Relaxed structures from a DFT study of atomic Cl adsorbed on Al-terminated RuAl(100) precovered with 5.6 CH3 per nm²

They can include metastable forms and reference structures, such as a clean host or a free molecule. Learned potentials proposed many of the starting structures, and made any amorphous part.

A slab (Al48C6ClH18Ru36), relaxed in rev-vdW-DF2 with the first 48 atoms held:
109
Lattice="10.7907 0 0 -4.1503 9.9606 0 0 0 25" pbc="T T F"
Al 0 0 6
Al 4.15 0.83 6
Al 8.3 1.66 6
Al 1.66 2.49 6
Al 5.81 3.32 6
Al -0.83 4.15 6
Al 3.32 4.98 6
Al 7.471 5.81 6
Al 0.83 6.64 6
Al 4.98 7.471 6
Al -1.66 8.3 6
Al 2.49 9.131 6
Ru 2.075 0.415 7.496
Ru 6.225 1.245 7.496
Ru -0.415 2.075 7.496
Ru 3.735 2.905 7.496
Ru 7.886 3.735 7.496
Ru 1.245 4.565 7.496
Ru 5.395 5.395 7.496
Ru -1.245 6.225 7.496
Ru 2.905 7.056 7.496
Ru 7.055 7.886 7.496
Ru 0.415 8.716 7.496
Ru 4.565 9.546 7.496
Al 0 0 8.993
Al 4.15 0.83 8.993
Al 8.3 1.66 8.993
Al 1.66 2.49 8.993
Al 5.81 3.32 8.993
Al -0.83 4.15 8.993
Al 3.32 4.98 8.993
Al 7.471 5.81 8.993
Al 0.83 6.64 8.993
Al 4.98 7.471 8.993
Al -1.66 8.3 8.993
Al 2.49 9.131 8.993
Ru 2.075 0.415 10.489
Ru 6.225 1.245 10.489
Ru -0.415 2.075 10.489
Ru 3.735 2.905 10.489
Ru 7.886 3.735 10.489
Ru 1.245 4.565 10.489
Ru 5.395 5.395 10.489
Ru -1.245 6.225 10.489
Ru 2.905 7.056 10.489
Ru 7.055 7.886 10.489
Ru 0.415 8.716 10.489
Ru 4.565 9.546 10.489
Al 10.765 0.01 11.982
Al 4.176 0.82 11.982
Al 8.32 1.652 12.008
Al 1.662 2.463 11.976
Al 5.82 3.312 12.006
Al -0.857 4.148 11.977
Al 3.328 5.003 11.964
Al 7.463 5.788 11.964
Al 0.857 6.642 11.977
Al 4.971 7.479 12.006
Al -1.662 8.327 11.976
Al 2.471 9.139 12.008
Ru 1.245 4.518 13.446
Ru -1.245 6.273 13.446
Ru 2.075 0.415 13.497
Ru -0.399 2.127 13.542
Ru 3.731 2.91 13.493
Ru 5.395 5.395 13.496
Ru 7.06 7.881 13.493
Ru 0.399 8.664 13.542
Ru 6.288 1.265 13.562
Ru 7.882 3.689 13.572
Ru 2.909 7.102 13.572
Ru 4.503 9.526 13.562
Al 10.766 0.008 14.728
Al 4.175 0.822 14.729
Al 3.308 4.992 14.734
Al 7.483 5.799 14.734
Al -0.816 4.236 14.87
Al 0.816 6.555 14.87
Al 8.371 1.651 15.126
Al 1.689 2.453 15.071
Al 5.776 3.331 15.086
Al 5.016 7.46 15.086
Al -1.689 8.337 15.072
Al 2.42 9.14 15.125
Cl 0.002 5.395 16.846
C 8.616 1.707 17.108
C 1.827 2.405 17.062
C 5.616 3.454 17.074
C 5.179 7.338 17.074
C -1.827 8.386 17.063
C 2.173 9.083 17.108
H 2.514 1.605 17.389
H 9.054 2.671 17.426
H 4.797 4.13 17.374
H 6.003 6.667 17.372
H 1.724 8.124 17.423
H -2.53 9.173 17.387
H 9.307 0.917 17.451
H 0.854 2.214 17.546
H 5.408 2.475 17.539
H 2.21 3.351 17.479
H 6.539 3.84 17.54
H 4.26 6.947 17.542
H -2.192 7.434 17.482
H 5.382 8.318 17.538
H -0.858 8.596 17.547
H 1.49 9.881 17.45
H 7.677 1.579 17.666
H 3.112 9.2 17.667

A slab (Al48C6ClH18Ru36), relaxed in rev-vdW-DF2 with the first 48 atoms held:
109
Lattice="10.7907 0 0 -4.1503 9.9606 0 0 0 25" pbc="T T F"
Al 0 0 6
Al 4.15 0.83 6
Al 8.3 1.66 6
Al 1.66 2.49 6
Al 5.81 3.32 6
Al -0.83 4.15 6
Al 3.32 4.98 6
Al 7.471 5.81 6
Al 0.83 6.64 6
Al 4.98 7.471 6
Al -1.66 8.3 6
Al 2.49 9.131 6
Ru 2.075 0.415 7.496
Ru 6.225 1.245 7.496
Ru -0.415 2.075 7.496
Ru 3.735 2.905 7.496
Ru 7.886 3.735 7.496
Ru 1.245 4.565 7.496
Ru 5.395 5.395 7.496
Ru -1.245 6.225 7.496
Ru 2.905 7.056 7.496
Ru 7.055 7.886 7.496
Ru 0.415 8.716 7.496
Ru 4.565 9.546 7.496
Al 0 0 8.993
Al 4.15 0.83 8.993
Al 8.3 1.66 8.993
Al 1.66 2.49 8.993
Al 5.81 3.32 8.993
Al -0.83 4.15 8.993
Al 3.32 4.98 8.993
Al 7.471 5.81 8.993
Al 0.83 6.64 8.993
Al 4.98 7.471 8.993
Al -1.66 8.3 8.993
Al 2.49 9.131 8.993
Ru 2.075 0.415 10.489
Ru 6.225 1.245 10.489
Ru -0.415 2.075 10.489
Ru 3.735 2.905 10.489
Ru 7.886 3.735 10.489
Ru 1.245 4.565 10.489
Ru 5.395 5.395 10.489
Ru -1.245 6.225 10.489
Ru 2.905 7.056 10.489
Ru 7.055 7.886 10.489
Ru 0.415 8.716 10.489
Ru 4.565 9.546 10.489
Al 10.772 0.008 12.008
Al 4.124 0.84 11.983
Al 8.326 1.65 11.983
Al 1.679 2.482 12.008
Al 5.812 3.293 11.976
Al -0.82 4.142 12.006
Al 3.293 4.978 11.978
Al 7.478 5.833 11.964
Al 0.823 6.618 11.964
Al 5.007 7.472 11.978
Al -1.67 8.309 12.006
Al 2.489 9.158 11.976
Ru 5.396 5.348 13.446
Ru 2.905 7.103 13.447
Ru 6.225 1.245 13.497
Ru 3.752 2.957 13.542
Ru 7.881 3.739 13.493
Ru -1.245 6.226 13.496
Ru 0.42 8.711 13.493
Ru 4.549 9.494 13.542
Ru 2.013 0.396 13.563
Ru -0.352 2.095 13.563
Ru 1.241 4.519 13.573
Ru 7.06 7.932 13.572
Al 4.125 0.838 14.729
Al 8.326 1.652 14.729
Al 7.458 5.822 14.734
Al 0.842 6.629 14.734
Al 3.334 5.066 14.87
Al 4.966 7.385 14.87
Al 10.72 0.009 15.126
Al 1.731 2.481 15.126
Al 5.839 3.283 15.073
Al -0.865 4.162 15.086
Al -1.625 8.289 15.086
Al 2.461 9.168 15.072
Cl 4.153 6.227 16.846
C 1.974 2.541 17.109
C 5.977 3.238 17.064
C -1.032 4.282 17.075
C -1.461 8.168 17.074
C 2.324 9.216 17.063
C 6.328 9.911 17.109
H 5.781 0.049 17.39
H 6.674 2.446 17.391
H 2.417 3.502 17.425
H -1.855 4.954 17.372
H -0.641 7.492 17.372
H 5.888 8.948 17.426
H 9.789 0.742 17.454
H 2.659 1.746 17.454
H 5.007 3.036 17.549
H -1.237 3.302 17.537
H 6.35 4.188 17.48
H -0.113 4.672 17.545
H -2.382 7.783 17.544
H 1.947 8.267 17.479
H -1.251 9.147 17.538
H 3.295 9.413 17.547
H 0.627 0.077 17.666
H 1.034 2.42 17.666

A slab (Al48C6ClH18Ru36), relaxed in rev-vdW-DF2 with the first 48 atoms held:
109
Lattice="10.7907 0 0 -4.1503 9.9606 0 0 0 25" pbc="T T F"
Al 0 0 6
Al 4.15 0.83 6
Al 8.3 1.66 6
Al 1.66 2.49 6
Al 5.81 3.32 6
Al -0.83 4.15 6
Al 3.32 4.98 6
Al 7.471 5.81 6
Al 0.83 6.64 6
Al 4.98 7.471 6
Al -1.66 8.3 6
Al 2.49 9.131 6
Ru 2.075 0.415 7.496
Ru 6.225 1.245 7.496
Ru -0.415 2.075 7.496
Ru 3.735 2.905 7.496
Ru 7.886 3.735 7.496
Ru 1.245 4.565 7.496
Ru 5.395 5.395 7.496
Ru -1.245 6.225 7.496
Ru 2.905 7.056 7.496
Ru 7.055 7.886 7.496
Ru 0.415 8.716 7.496
Ru 4.565 9.546 7.496
Al 0 0 8.993
Al 4.15 0.83 8.993
Al 8.3 1.66 8.993
Al 1.66 2.49 8.993
Al 5.81 3.32 8.993
Al -0.83 4.15 8.993
Al 3.32 4.98 8.993
Al 7.471 5.81 8.993
Al 0.83 6.64 8.993
Al 4.98 7.471 8.993
Al -1.66 8.3 8.993
Al 2.49 9.131 8.993
Ru 2.075 0.415 10.489
Ru 6.225 1.245 10.489
Ru -0.415 2.075 10.489
Ru 3.735 2.905 10.489
Ru 7.886 3.735 10.489
Ru 1.245 4.565 10.489
Ru 5.395 5.395 10.489
Ru -1.245 6.225 10.489
Ru 2.905 7.056 10.489
Ru 7.055 7.886 10.489
Ru 0.415 8.716 10.489
Ru 4.565 9.546 10.489
Al 0.014 0.004 11.984
Al 4.169 0.825 11.991
Al 8.309 1.63 11.99
Al 1.648 2.51 12
Al 5.77 3.33 11.99
Al -0.839 4.14 11.978
Al 3.322 4.961 11.991
Al 7.474 5.8 11.981
Al 0.865 6.637 11.979
Al 4.986 7.461 11.99
Al -1.685 8.332 11.963
Al 2.49 9.151 11.972
Ru -1.202 6.252 13.44
Ru 2.108 0.484 13.531
Ru -0.431 2.105 13.538
Ru 7.837 3.664 13.486
Ru 1.202 4.575 13.543
Ru 5.431 5.404 13.538
Ru 2.922 7.059 13.502
Ru 7.032 7.841 13.547
Ru 0.407 8.699 13.489
Ru 4.58 9.526 13.504
Ru 6.226 1.318 13.552
Ru 3.719 2.837 13.553
Al 0.024 0.007 14.748
Al 3.322 4.956 14.731
Al -1.677 8.325 14.736
Al 2.484 9.159 14.727
Al -0.917 4.194 14.857
Al 7.56 5.748 14.864
Al 4.191 0.768 15.102
Al 8.322 1.601 15.09
Al 1.617 2.537 15.112
Al 5.747 3.361 15.108
Al 0.88 6.66 15.068
Al 4.962 7.455 15.099
Cl -2.049 5.107 16.84
C 4.194 0.46 17.078
C 8.434 1.427 17.078
C 1.438 2.595 17.1
C 5.573 3.574 17.087
C 0.991 6.724 17.061
C 4.955 7.444 17.094
H 5.174 0.096 17.433
H 9.371 0.926 17.381
H 0.484 3.066 17.397
H 4.504 3.616 17.362
H 6.036 4.506 17.444
H 1.856 7.33 17.382
H -0.694 9.643 17.351
H 7.603 0.821 17.479
H 1.449 1.587 17.548
H 1.119 5.719 17.497
H 4.366 6.606 17.503
H 0.094 7.163 17.526
H 5.977 7.343 17.501
H 4.534 8.373 17.514
H 8.404 2.398 17.595
H 2.243 3.168 17.589
H 3.949 1.357 17.663
H 6.019 2.745 17.656

A slab (Al48C6ClH18Ru36), relaxed in rev-vdW-DF2 with the first 48 atoms held:
109
Lattice="10.7907 0 0 -4.1503 9.9606 0 0 0 25" pbc="T T F"
Al 0 0 6
Al 4.15 0.83 6
Al 8.3 1.66 6
Al 1.66 2.49 6
Al 5.81 3.32 6
Al -0.83 4.15 6
Al 3.32 4.98 6
Al 7.471 5.81 6
Al 0.83 6.64 6
Al 4.98 7.471 6
Al -1.66 8.3 6
Al 2.49 9.131 6
Ru 2.075 0.415 7.496
Ru 6.225 1.245 7.496
Ru -0.415 2.075 7.496
Ru 3.735 2.905 7.496
Ru 7.886 3.735 7.496
Ru 1.245 4.565 7.496
Ru 5.395 5.395 7.496
Ru -1.245 6.225 7.496
Ru 2.905 7.056 7.496
Ru 7.055 7.886 7.496
Ru 0.415 8.716 7.496
Ru 4.565 9.546 7.496
Al 0 0 8.993
Al 4.15 0.83 8.993
Al 8.3 1.66 8.993
Al 1.66 2.49 8.993
Al 5.81 3.32 8.993
Al -0.83 4.15 8.993
Al 3.32 4.98 8.993
Al 7.471 5.81 8.993
Al 0.83 6.64 8.993
Al 4.98 7.471 8.993
Al -1.66 8.3 8.993
Al 2.49 9.131 8.993
Ru 2.075 0.415 10.489
Ru 6.225 1.245 10.489
Ru -0.415 2.075 10.489
Ru 3.735 2.905 10.489
Ru 7.886 3.735 10.489
Ru 1.245 4.565 10.489
Ru 5.395 5.395 10.489
Ru -1.245 6.225 10.489
Ru 2.905 7.056 10.489
Ru 7.055 7.886 10.489
Ru 0.415 8.716 10.489
Ru 4.565 9.546 10.489
Al 4.16 0.824 11.984
Al 8.287 1.662 11.986
Al 1.64 2.503 11.971
Al 5.809 3.335 11.974
Al -0.814 4.14 11.972
Al 3.339 4.967 11.99
Al 7.461 5.816 12.002
Al 0.823 6.652 11.986
Al 4.962 7.483 11.999
Al -1.674 8.296 11.974
Al 2.511 9.117 11.984
Al -4.131 9.948 11.989
Ru 2.095 0.43 13.492
Ru 6.223 1.235 13.506
Ru -0.458 2.02 13.527
Ru 3.729 2.88 13.493
Ru 7.895 3.744 13.499
Ru 1.279 4.626 13.526
Ru 5.389 5.447 13.549
Ru -1.249 6.213 13.499
Ru 2.887 6.988 13.535
Ru 7.005 7.872 13.549
Ru 0.423 8.721 13.506
Ru 4.621 9.588 13.535
Al 1.63 2.51 14.737
Al 5.807 3.337 14.731
Al -0.802 4.131 14.748
Al -1.677 8.297 14.73
Al 2.532 9.102 14.748
Al 4.919 7.512 14.994
Al 4.167 0.817 15.076
Al 8.249 1.684 15.091
Al 3.352 4.911 15.099
Al 7.482 5.803 15.089
Al 0.788 6.679 15.091
Al -4.073 9.958 15.099
C 0.392 0.148 17.066
C 4.25 0.75 17.068
C 8.079 1.813 17.075
C 3.332 4.566 17.066
C 7.575 5.742 17.08
C 0.605 6.78 17.075
Cl 4.549 7.765 17.137
H 0.98 1.054 17.307
H 2.693 3.697 17.312
H 5.154 0.219 17.411
H 7.196 2.409 17.364
H 4.342 4.336 17.449
H 8.437 5.153 17.436
H -0.292 7.355 17.366
H 3.384 0.225 17.503
H 7.968 0.821 17.544
H 4.277 1.755 17.521
H 8.957 2.294 17.538
H 6.667 5.297 17.519
H 0.51 5.782 17.536
H 7.664 6.752 17.516
H 1.472 7.272 17.545
H -3.186 9.247 17.453
H 10.249 0.191 17.642
H 2.964 5.426 17.642

A slab (Al48C6ClH18Ru36), relaxed in rev-vdW-DF2 with the first 48 atoms held:
109
Lattice="10.7907 0 0 -4.1503 9.9606 0 0 0 25" pbc="T T F"
Al 0 0 6
Al 4.15 0.83 6
Al 8.3 1.66 6
Al 1.66 2.49 6
Al 5.81 3.32 6
Al -0.83 4.15 6
Al 3.32 4.98 6
Al 7.471 5.81 6
Al 0.83 6.64 6
Al 4.98 7.471 6
Al -1.66 8.3 6
Al 2.49 9.131 6
Ru 2.075 0.415 7.496
Ru 6.225 1.245 7.496
Ru -0.415 2.075 7.496
Ru 3.735 2.905 7.496
Ru 7.886 3.735 7.496
Ru 1.245 4.565 7.496
Ru 5.395 5.395 7.496
Ru -1.245 6.225 7.496
Ru 2.905 7.056 7.496
Ru 7.055 7.886 7.496
Ru 0.415 8.716 7.496
Ru 4.565 9.546 7.496
Al 0 0 8.993
Al 4.15 0.83 8.993
Al 8.3 1.66 8.993
Al 1.66 2.49 8.993
Al 5.81 3.32 8.993
Al -0.83 4.15 8.993
Al 3.32 4.98 8.993
Al 7.471 5.81 8.993
Al 0.83 6.64 8.993
Al 4.98 7.471 8.993
Al -1.66 8.3 8.993
Al 2.49 9.131 8.993
Ru 2.075 0.415 10.489
Ru 6.225 1.245 10.489
Ru -0.415 2.075 10.489
Ru 3.735 2.905 10.489
Ru 7.886 3.735 10.489
Ru 1.245 4.565 10.489
Ru 5.395 5.395 10.489
Ru -1.245 6.225 10.489
Ru 2.905 7.056 10.489
Ru 7.055 7.886 10.489
Ru 0.415 8.716 10.489
Ru 4.565 9.546 10.489
Al 10.768 0.016 11.985
Al 4.169 0.832 11.972
Al 8.322 1.647 12.004
Al 1.654 2.478 11.988
Al 5.821 3.313 11.996
Al -0.846 4.159 11.993
Al 3.299 4.993 11.971
Al 7.475 5.792 11.971
Al 0.851 6.627 11.973
Al 4.99 7.479 11.985
Al -1.666 8.306 11.983
Al 2.473 9.141 11.993
Ru 2.077 0.409 13.5
Ru 3.727 2.914 13.489
Ru 1.215 4.505 13.533
Ru 5.383 5.397 13.487
Ru -1.24 6.248 13.49
Ru 2.951 7.106 13.53
Ru 7.06 7.887 13.5
Ru 0.396 8.702 13.498
Ru 4.506 9.514 13.543
Ru 6.283 1.259 13.552
Ru -0.411 2.142 13.551
Ru 7.895 3.678 13.555
Al 10.76 0.02 14.727
Al 4.174 0.838 14.735
Al 7.472 5.787 14.731
Al 0.862 6.62 14.736
Al 3.298 4.995 14.758
Al 5.79 3.333 14.976
Al 8.359 1.62 15.118
Al 1.686 2.444 15.091
Al -0.859 4.225 15.101
Al 5.033 7.461 15.089
Al -1.679 8.308 15.073
Al 2.418 9.133 15.099
C 8.561 1.46 17.095
C 1.865 2.322 17.074
Cl 5.536 3.497 17.143
C -0.86 4.633 17.06
C 5.2 7.307 17.071
C -1.788 8.348 17.064
C 2.113 9.007 17.07
H -0.454 5.645 17.242
H 5.991 6.59 17.349
H 1.585 8.069 17.322
H 8.987 0.478 17.361
H 2.731 1.702 17.364
H -2.42 9.186 17.408
H 1.482 9.837 17.436
H 0.974 1.873 17.544
H 9.233 2.23 17.498
H 2.02 3.309 17.54
H -1.882 4.624 17.48
H 4.27 6.943 17.539
H -2.231 7.426 17.474
H -0.804 8.475 17.544
H 7.599 1.555 17.62
H 5.451 8.267 17.552
H -0.257 3.933 17.656
H 3.039 9.024 17.66

A slab (Al48C6H18Ru36), relaxed in rev-vdW-DF2 with the first 48 atoms held:
108
Lattice="10.7907 0 0 -4.1503 9.9606 0 0 0 25" pbc="T T F"
Al 0 0 6
Al 4.15 0.83 6
Al 8.3 1.66 6
Al 1.66 2.49 6
Al 5.81 3.32 6
Al -0.83 4.15 6
Al 3.32 4.98 6
Al 7.471 5.81 6
Al 0.83 6.64 6
Al 4.98 7.471 6
Al -1.66 8.3 6
Al 2.49 9.131 6
Ru 2.075 0.415 7.496
Ru 6.225 1.245 7.496
Ru -0.415 2.075 7.496
Ru 3.735 2.905 7.496
Ru 7.886 3.735 7.496
Ru 1.245 4.565 7.496
Ru 5.395 5.395 7.496
Ru -1.245 6.225 7.496
Ru 2.905 7.056 7.496
Ru 7.055 7.886 7.496
Ru 0.415 8.716 7.496
Ru 4.565 9.546 7.496
Al 0 0 8.993
Al 4.15 0.83 8.993
Al 8.3 1.66 8.993
Al 1.66 2.49 8.993
Al 5.81 3.32 8.993
Al -0.83 4.15 8.993
Al 3.32 4.98 8.993
Al 7.471 5.81 8.993
Al 0.83 6.64 8.993
Al 4.98 7.471 8.993
Al -1.66 8.3 8.993
Al 2.49 9.131 8.993
Ru 2.075 0.415 10.489
Ru 6.225 1.245 10.489
Ru -0.415 2.075 10.489
Ru 3.735 2.905 10.489
Ru 7.886 3.735 10.489
Ru 1.245 4.565 10.489
Ru 5.395 5.395 10.489
Ru -1.245 6.225 10.489
Ru 2.905 7.056 10.489
Ru 7.055 7.886 10.489
Ru 0.415 8.716 10.489
Ru 4.565 9.546 10.489
Al 10.776 0.015 11.997
Al 4.131 0.826 11.979
Al 8.319 1.664 11.979
Al 1.675 2.475 11.997
Al 5.814 3.311 11.987
Al -0.839 4.141 11.994
Al 3.301 4.987 11.972
Al 7.463 5.825 11.97
Al 0.837 6.625 11.97
Al 4.999 7.464 11.972
Al -1.651 8.309 11.994
Al 2.487 9.139 11.987
Ru 6.225 1.245 13.512
Ru 3.746 2.917 13.508
Ru 7.878 3.744 13.507
Ru 1.203 4.506 13.539
Ru 5.39 5.357 13.511
Ru -1.245 6.225 13.496
Ru 2.91 7.093 13.511
Ru 7.098 7.945 13.539
Ru 0.423 8.707 13.507
Ru 4.554 9.534 13.508
Ru 2.013 0.392 13.563
Ru -0.353 2.099 13.563
Al 4.124 0.823 14.733
Al 8.327 1.667 14.733
Al 7.468 5.835 14.747
Al 0.833 6.615 14.747
Al 3.287 4.995 14.754
Al 5.014 7.455 14.754
Al 10.725 0.018 15.112
Al 1.726 2.473 15.112
Al 5.825 3.291 15.079
Al -0.881 4.162 15.094
Al -1.609 8.289 15.094
Al 2.475 9.16 15.079
C 1.971 2.545 17.096
C 5.875 3.28 17.077
C -1.036 4.275 17.085
C -1.454 8.175 17.085
C 2.426 9.171 17.077
C 6.33 9.906 17.096
H 9.797 0.739 17.449
H 2.654 1.751 17.449
H 2.42 3.507 17.404
H -1.881 4.92 17.386
H -0.61 7.531 17.386
H 5.882 8.944 17.404
H 5.013 2.748 17.513
H 6.785 2.79 17.464
H -1.208 3.288 17.548
H 5.864 4.303 17.493
H 2.435 8.148 17.493
H -1.282 9.162 17.548
H 1.517 9.663 17.464
H 3.289 9.701 17.512
H -0.13 4.693 17.555
H -2.36 7.758 17.555
H 0.629 0.058 17.655
H 1.031 2.432 17.655
